Relaxed surfaces of WS2 (R3m)

Miller indices refer to the conventional cell with roughly a = 3.2 Å, c = 18.8 Å. A slab's termination, or an adsorbate's site, needn't be the most stable one. Unless it was free, the lattice is the bulk crystal's, which may come from another functional.

A (0001) slab (4 S and 2 W atoms), relaxed in r2SCAN+D4 with the first 2 atoms held:
6
Lattice="3.1733 0 0 -1.5867 2.7482 0 0 0 24.1304" pbc="T T F"
S 0 0 10.489
S 0 1.832 13.641
S 0 0 7.368
W 0 1.832 8.929
W 1.587 0.916 15.201
S 0 1.832 16.762

A (11-20) slab (20 S and 10 W atoms), relaxed in r2SCAN+D4:
30
Lattice="5.4963 0 0 1.8321 6.2711 0 0 0 29.0199" pbc="T T F"
S 3.703 1.594 7.258
S 5.555 4.691 7.253
W 5.294 0.014 7.603
W 2.703 0.002 8.86
S 0.963 1.605 8.983
S 2.793 4.678 8.968
S 3.664 1.525 10.512
S 5.497 4.743 10.505
W 1.877 6.27 10.544
S 0.921 1.559 12.143
S 2.753 4.703 12.136
W 4.578 6.266 12.131
S 3.667 1.553 13.71
S 5.499 4.705 13.709
W 1.836 6.264 13.72
S 0.919 1.553 15.31
S 2.751 4.705 15.311
W 4.584 6.264 15.3
S 3.669 1.559 16.877
S 5.501 4.703 16.884
W 1.83 6.266 16.889
S 0.916 1.525 18.508
S 2.749 4.743 18.515
W 4.625 6.27 18.476
S 3.711 1.605 20.037
S 5.542 4.678 20.051
W 5.451 0.002 20.159
W 2.546 0.014 21.417
S 0.954 1.594 21.762
S 2.807 4.691 21.767

A (0 1 -1 11) slab (20 S and 10 W atoms), relaxed in r2SCAN+D4 with the first 12 atoms held:
30
Lattice="3.1733 0 0 1.5867 11.8686 0 0 0 29.0048" pbc="T T F"
S 3.173 7.359 11.726
W 3.173 9.738 12.082
S 1.587 11.34 12.922
S 1.587 5.025 13.178
W 1.587 7.405 13.534
S 3.173 9.007 14.374
S 3.173 2.692 14.63
W 3.173 5.071 14.986
S 1.587 6.673 15.827
S 1.587 0.359 16.082
W 1.587 2.738 16.438
S 3.173 4.34 17.279
S 3.173 2.578 7.357
S 1.587 6.488 7.692
W 3.173 4.821 7.967
S 1.587 0.179 8.815
W 1.587 2.548 9.208
S 3.173 4.186 10.134
S 1.587 9.693 10.271
W 3.173 0.204 10.631
S 1.587 1.791 11.494
S 1.587 9.898 17.501
W 3.173 0.4 17.89
S 1.587 2.004 18.734
S 3.173 7.481 18.886
W 3.173 9.925 19.304
S 1.587 11.509 20.177
W 1.587 7.591 20.663
S 3.173 9.09 21.645
S 1.587 5.731 21.676

A (1 0 -1 10) slab (20 S and 10 W atoms), relaxed in r2SCAN+D4 with the first 12 atoms held:
30
Lattice="3.1733 0 0 0 11.1014 0 0 0 29.7332" pbc="T T F"
S 1.587 0.125 12.027
W 1.587 8.834 12.279
S 0 7.197 13.049
S 0 2.393 13.58
W 0 0 13.832
S 1.587 9.465 14.601
S 1.587 4.661 15.132
W 1.587 2.268 15.384
S 0 0.631 16.154
S 0 6.928 16.684
W 0 4.535 16.937
S 1.587 2.899 17.706
S 0 4.298 7.372
S 1.587 0.376 7.585
W 0 2.036 7.91
S 1.587 6.653 8.914
W 1.587 4.268 9.223
S 0 2.601 10.095
S 0 8.955 10.47
W 0 6.561 10.73
S 1.587 4.944 11.533
S 1.587 9.19 18.216
W 1.587 6.803 18.491
S 0 5.163 19.263
S 0 0.434 19.716
W 0 9.075 20.016
S 1.587 7.451 20.811
W 1.587 0.239 21.487
S 0 9.795 22.394
S 1.587 2.042 22.597
